Relaxed crystal structures

AgCrSe2 (R3m), relaxed in PBE:
{"group": "R3m", "cell": {"a": 3.755, "c": 21.075}, "sites": [["Cr", "3a", 0, 0, 0], ["Ag", "3a", 0, 0, 0.1505], ["Se", "3a", 0, 0, 0.2715], ["Se", "3a", 0, 0, 0.7333]]}

NaCrSe2 (R-3m), relaxed in PBE:
{"group": "R-3m", "cell": {"a": 3.779, "c": 20.472}, "sites": [["Cr", "3a", 0, 0, 0], ["Na", "3b", 0, 0, 0.5], ["Se", "6c", 0, 0, 0.2671]]}

Na2CrSe2 (Cmc21), relaxed in PBE:
{"group": "Cmc2_1", "cell": {"a": 3.773, "b": 10.582, "c": 12.029}, "sites": [["Cr", "4a", 0, 0.8651, 0], ["Se", "4a", 0, 0.4562, 0.1155], ["Se", "4a", 0, 0.2815, 0.8768], ["Na", "4a", 0, 0.1687, 0.1755], ["Na", "4a", 0, 0.4303, 0.3643]]}

Na2CrSiSe4 (Pc), relaxed in PBE:
{"group": "Pn", "cell": {"a": 8.289, "b": 7.534, "c": 7.072, "beta": 95.73}, "sites": [["Si", "2a", 0, 0.7915, 0], ["Cr", "2a", 0.2466, 0.313, 0.0047], ["Na", "2a", 0.4864, 0.8931, -0.007], ["Na", "2a", 0.7931, 0.3374, 0.0131], ["Se", "2a", -0.0157, 0.7579, 0.3202], ["Se", "2a", 0.5381, 0.9175, 0.4077], ["Se", "2a", 0.2545, 0.3101, 0.3592], ["Se", "2a", 0.7226, 0.3642, 0.4137]]}

K2CrSe2 (Cmc21), relaxed in PBE:
{"group": "Cmc2_1", "cell": {"a": 3.846, "b": 12.244, "c": 12.622}, "sites": [["Cr", "4a", 0, 0.8723, 0], ["Se", "4a", 0, 0.4562, 0.1057], ["Se", "4a", 0, 0.2923, 0.8899], ["K", "4a", 0, 0.1707, 0.1667], ["K", "4a", 0, 0.4225, 0.3633]]}

Na4PtCrSe4 (P21), relaxed in PBE:
{"group": "P2_1", "cell": {"a": 7.489, "b": 11.607, "c": 5.733, "beta": 108.96}, "sites": [["Cr", "2a", 0.433, 0, 0.7285], ["Pt", "2a", 0.9337, -0.0027, 0.7317], ["Se", "2a", 0.7287, 0.1187, 0.8999], ["Se", "2a", 0.2263, 0.1152, 0.9164], ["Se", "2a", 0.6396, 0.8791, 0.5493], ["Se", "2a", 0.1417, 0.8757, 0.5656], ["Na", "2a", 0.0788, 0.1658, 0.3501], ["Na", "2a", 0.6004, 0.1543, 0.3463], ["Na", "2a", 0.2022, 0.3727, 0.8687], ["Na", "2a", 0.7305, 0.3742, 0.869]]}

Rb4PtCrSe4 (P21), relaxed in PBE:
{"group": "P2_1", "cell": {"a": 7.701, "b": 13.003, "c": 6.646, "beta": 106.92}, "sites": [["Cr", "2a", 0.4359, 0, 0.7435], ["Pt", "2a", 0.9363, -0.0022, 0.745], ["Se", "2a", 0.7268, 0.1027, 0.894], ["Se", "2a", 0.2216, 0.1018, 0.8984], ["Se", "2a", 0.6492, 0.8949, 0.5922], ["Se", "2a", 0.1481, 0.8938, 0.5976], ["Rb", "2a", 0.0831, 0.1622, 0.3465], ["Rb", "2a", 0.5924, 0.158, 0.3465], ["Rb", "2a", 0.2061, 0.3659, 0.8484], ["Rb", "2a", 0.7195, 0.3653, 0.8499]]}

CrSbSe3 (Pnma), relaxed in PBE:
{"group": "Pnma", "cell": {"a": 9.389, "b": 3.84, "c": 13.479}, "sites": [["Cr", "4c", 0.1564, 0.25, 0.0426], ["Sb", "4c", 0.0301, 0.25, 0.6556], ["Se", "4c", 0.1755, 0.25, 0.482], ["Se", "4c", 0.2856, 0.25, 0.2094], ["Se", "4c", 0.4959, 0.25, 0.6061]]}

Cs4PtCrSe4 (P21), relaxed in PBE:
{"group": "P2_1", "cell": {"a": 7.78, "b": 13.454, "c": 7.015, "beta": 108.34}, "sites": [["Cr", "2a", 0.4125, 0, 0.746], ["Pt", "2a", 0.9127, -0.0019, 0.7472], ["Se", "2a", 0.7067, 0.0981, 0.892], ["Se", "2a", 0.1999, 0.0988, 0.8904], ["Se", "2a", 0.6242, 0.8986, 0.6039], ["Se", "2a", 0.121, 0.8996, 0.6031], ["Cs", "2a", 0.0859, 0.1612, 0.3403], ["Cs", "2a", 0.5932, 0.1566, 0.3494], ["Cs", "2a", 0.2549, 0.362, 0.8414], ["Cs", "2a", 0.7634, 0.3621, 0.8481]]}

Cs4PtCrSe4 (Pmmn), relaxed in PBE:
{"group": "Pmmn", "origin": 1, "cell": {"a": 10.841, "b": 8.045, "c": 7.774}, "sites": [["Cr", "2a", 0, 0, 0.8744], ["Pt", "2a", 0, 0, 0.3742], ["Se", "4e", 0, 0.2053, 0.1265], ["Se", "4e", 0, 0.2048, 0.622], ["Cs", "4f", 0.3077, 0, 0.1291], ["Cs", "4f", 0.3103, 0, 0.6229]]}
